Relaxed structures from a DFT study of these cases:
- bulk tetragonal (P4mm) KNbO3; stress-free
- bulk CsCl-type IrAl; stress-free
- a shorted capacitor of tetragonal (P4mm) KNbO3 (001) between Ir-ended IrAl(001) electrodes; 17 cation planes thick, ending in NbO2, CsCl-type IrAl strained to fit the film, abrupt single-domain model

They can include metastable forms, forms that only their symmetry keeps from distorting, and reference structures, such as a clean host or a free molecule. Many lattices were held, and may come from another functional. Learned potentials proposed many of the starting structures, and made any amorphous part.

A periodic stack of film and electrode (6 Al, 8 Ir, 8 K, 9 Nb and 26 O atoms), relaxed in r2SCAN+rVV10 with its third lattice vector free:
57
Lattice="3.9696 0 0 0 3.9696 0 0 0 45.5445" pbc="T T T"
O 1.985 0 1.86
O 0 1.985 1.86
Nb 1.985 1.985 1.98
K 0 0 3.946
O 1.985 1.985 3.867
O 1.985 0 5.897
O 0 1.985 5.897
Nb 1.985 1.985 6.021
O 1.985 1.985 7.908
K 0 0 7.982
O 1.985 0 9.937
O 0 1.985 9.937
Nb 1.985 1.985 10.061
O 1.985 1.985 11.948
K 0 0 12.021
O 1.985 0 13.976
O 0 1.985 13.976
Nb 1.985 1.985 14.099
O 1.985 1.985 15.987
K 0 0 16.059
O 1.985 0 18.013
O 0 1.985 18.013
Nb 1.985 1.985 18.131
O 1.985 1.985 20.024
K 0 0 20.091
O 1.985 0 22.045
O 0 1.985 22.045
Nb 1.985 1.985 22.15
K 0 0 24.109
O 1.985 1.985 24.056
O 1.985 0 26.075
O 0 1.985 26.075
Nb 1.985 1.985 26.15
K 0 0 28.081
O 1.985 1.985 28.082
O 1.985 0 30.01
O 0 1.985 30.01
Nb 1.985 1.985 30.125
Ir 1.985 0 32.118
Ir 0 1.985 32.118
Al 0 0 33.561
Al 1.985 1.985 33.616
Ir 1.985 0 35.183
Ir 0 1.985 35.183
Al 0 0 36.741
Al 1.985 1.985 36.742
Ir 1.985 0 38.3
Ir 0 1.985 38.3
Al 0 0 39.92
Al 1.985 1.985 39.875
Ir 1.985 0 41.355
Ir 0 1.985 41.355
O 1.985 0 43.461
O 0 1.985 43.461
Nb 1.985 1.985 43.471
O 1.985 1.985 45.378
K 0 0 45.491
